Relaxed surfaces of CrIr2Zn (P4/mmm)

Miller indices refer to the conventional cell with roughly a = 2.7 Å, c = 7.2 Å. A slab's termination, or an adsorbate's site, needn't be the most stable one. Unless it was free, the lattice is the bulk crystal's, which may come from another functional.

A (001) slab (8 Cr, 16 Ir and 8 Zn atoms), relaxed in r2SCAN:
32
Lattice="5.5373 0 0 0 5.5373 0 0 0 28.5014" pbc="T T F"
Zn 0 0 7.398
Zn 2.769 0 7.398
Ir 1.384 1.465 8.972
Ir 4.153 1.465 8.972
Ir 1.384 4.072 8.972
Ir 4.153 4.072 8.972
Cr 0 0 10.635
Cr 2.769 0 10.635
Cr 0 2.769 10.781
Cr 2.769 2.769 10.781
Ir 1.384 1.361 12.438
Ir 4.153 1.361 12.438
Ir 1.384 4.177 12.438
Ir 4.153 4.177 12.438
Zn 0 2.769 14.215
Zn 2.769 2.769 14.215
Zn 0 0 14.286
Zn 2.769 0 14.286
Ir 1.384 1.408 16.063
Ir 4.153 1.408 16.063
Ir 1.384 4.129 16.063
Ir 4.153 4.129 16.063
Cr 0 0 17.72
Cr 2.769 0 17.72
Cr 0 2.769 17.867
Cr 2.769 2.769 17.867
Ir 1.384 1.303 19.529
Ir 4.153 1.303 19.529
Ir 1.384 4.234 19.529
Ir 4.153 4.234 19.529
Zn 0 2.769 21.103
Zn 2.769 2.769 21.103

A (001) slab (4 Cr, 8 Ir and 4 Zn atoms), relaxed in r2SCAN with the first 8 atoms held:
16
Lattice="3.9155 0 0 0 3.9155 0 0 0 26.6932" pbc="T T F"
Cr 0 0 10.705
Cr 1.958 1.958 10.705
Ir 1.958 0 12.442
Ir 0 1.958 12.442
Zn 0 0 14.251
Zn 1.958 1.958 14.251
Ir 1.958 0 16.059
Ir 0 1.958 16.059
Zn 0 0 7.244
Zn 1.958 1.958 7.244
Ir 1.958 0 8.962
Ir 0 1.958 8.962
Cr 0 0 17.818
Cr 1.958 1.958 17.818
Ir 1.958 0 19.495
Ir 0 1.958 19.495

A (102) slab (10 Cr, 20 Ir and 10 Zn atoms), relaxed in r2SCAN:
40
Lattice="5.5373 0 0 2.7687 8.9966 0 0 0 23.0922" pbc="T T F"
Zn 2.768 2.725 7.079
Zn 5.537 2.725 7.079
Ir 4.153 5.004 7.242
Ir 6.921 5.004 7.242
Ir 1.384 0.461 7.256
Ir 4.153 0.461 7.256
Cr 2.768 7.246 7.255
Cr 5.537 7.246 7.255
Ir 4.153 7.777 9.348
Ir 6.921 7.777 9.348
Zn 2.768 1.086 9.373
Zn 5.537 1.086 9.373
Ir 1.384 3.343 9.382
Ir 4.153 3.343 9.382
Cr 2.768 5.563 9.38
Cr 5.537 5.563 9.38
Cr 2.769 3.884 11.546
Cr 5.537 3.884 11.546
Ir 4.152 6.097 11.53
Ir 6.921 6.097 11.53
Zn 2.769 8.383 11.546
Zn 5.537 8.383 11.546
Ir 1.385 1.672 11.562
Ir 4.154 1.672 11.562
Cr 2.769 2.206 13.712
Cr 5.538 2.206 13.712
Ir 1.385 4.426 13.71
Ir 4.153 4.426 13.71
Zn 2.769 6.683 13.719
Zn 5.537 6.683 13.719
Ir 4.153 8.989 13.744
Ir 6.922 8.989 13.744
Cr 2.769 0.523 15.837
Cr 5.538 0.523 15.837
Ir 4.153 7.308 15.836
Ir 6.922 7.308 15.836
Ir 1.385 2.764 15.85
Ir 4.153 2.764 15.85
Zn 2.769 5.044 16.013
Zn 5.538 5.044 16.013

A (103) slab (24 Cr, 48 Ir and 24 Zn atoms), relaxed in r2SCAN:
96
Lattice="5.5373 0 0 0 21.8419 0 0 0 25.1057" pbc="T T F"
Zn 0 2.97 7.313
Zn 2.769 2.97 7.313
Ir 1.384 15.438 7.787
Ir 4.153 15.438 7.787
Ir 1.384 5.033 7.884
Ir 4.153 5.033 7.884
Cr 0 7.187 7.987
Cr 2.769 7.187 7.987
Cr 0 17.57 8.265
Cr 2.769 17.57 8.265
Ir 1.384 9.203 8.622
Ir 4.153 9.203 8.622
Ir 1.384 19.743 8.594
Ir 4.153 19.743 8.594
Zn 0 11.391 8.705
Zn 2.769 11.391 8.705
Zn 0 0.155 8.786
Zn 2.769 0.155 8.786
Ir 1.384 2.324 9.407
Ir 4.153 2.324 9.407
Ir 1.384 13.438 9.502
Ir 4.153 13.438 9.502
Cr 0 4.511 9.939
Cr 2.769 4.511 9.939
Cr 0 15.59 9.953
Cr 2.769 15.59 9.953
Ir 1.384 6.739 10.113
Ir 4.153 6.739 10.113
Ir 1.384 17.753 10.422
Ir 4.153 17.753 10.422
Zn 0 9.009 10.748
Zn 2.769 9.009 10.748
Zn 0 19.989 10.769
Zn 2.769 19.989 10.769
Ir 1.384 11.279 11.128
Ir 4.153 11.279 11.128
Ir 1.384 0.337 11.2
Ir 4.153 0.337 11.2
Cr 0 2.501 11.705
Cr 2.769 2.501 11.705
Cr 0 13.433 11.755
Cr 2.769 13.433 11.755
Ir 1.384 4.678 12.101
Ir 4.153 4.678 12.101
Ir 1.384 15.609 12.151
Ir 4.153 15.609 12.151
Zn 0 6.916 12.403
Zn 2.769 6.916 12.403
Zn 0 17.816 12.703
Zn 2.769 17.816 12.703
Ir 1.384 9.123 12.955
Ir 4.153 9.123 12.955
Ir 1.384 20.054 13.004
Ir 4.153 20.054 13.004
Cr 0 0.39 13.401
Cr 2.769 0.39 13.401
Cr 0 11.299 13.351
Cr 2.769 11.299 13.351
Ir 1.384 2.554 13.906
Ir 4.153 2.554 13.906
Ir 1.384 13.453 13.978
Ir 4.153 13.453 13.978
Zn 0 4.743 14.337
Zn 2.769 4.743 14.337
Zn 0 15.723 14.358
Zn 2.769 15.723 14.358
Ir 1.384 6.98 14.684
Ir 4.153 6.98 14.684
Ir 1.384 17.993 14.993
Ir 4.153 17.993 14.993
Cr 0 9.143 15.152
Cr 2.769 9.143 15.152
Cr 0 20.222 15.166
Cr 2.769 20.222 15.166
Ir 1.384 11.294 15.604
Ir 4.153 11.294 15.604
Ir 1.384 0.566 15.699
Ir 4.153 0.566 15.699
Zn 0 2.736 16.319
Zn 2.769 2.736 16.319
Zn 0 13.342 16.4
Zn 2.769 13.342 16.4
Ir 1.384 4.989 16.511
Ir 4.153 4.989 16.511
Ir 1.384 15.529 16.483
Ir 4.153 15.529 16.483
Cr 0 7.162 16.841
Cr 2.769 7.162 16.841
Cr 0 17.546 17.119
Cr 2.769 17.546 17.119
Ir 1.384 19.699 17.222
Ir 4.153 19.699 17.222
Ir 1.384 9.294 17.319
Ir 4.153 9.294 17.319
Zn 0 21.762 17.792
Zn 2.769 21.762 17.792
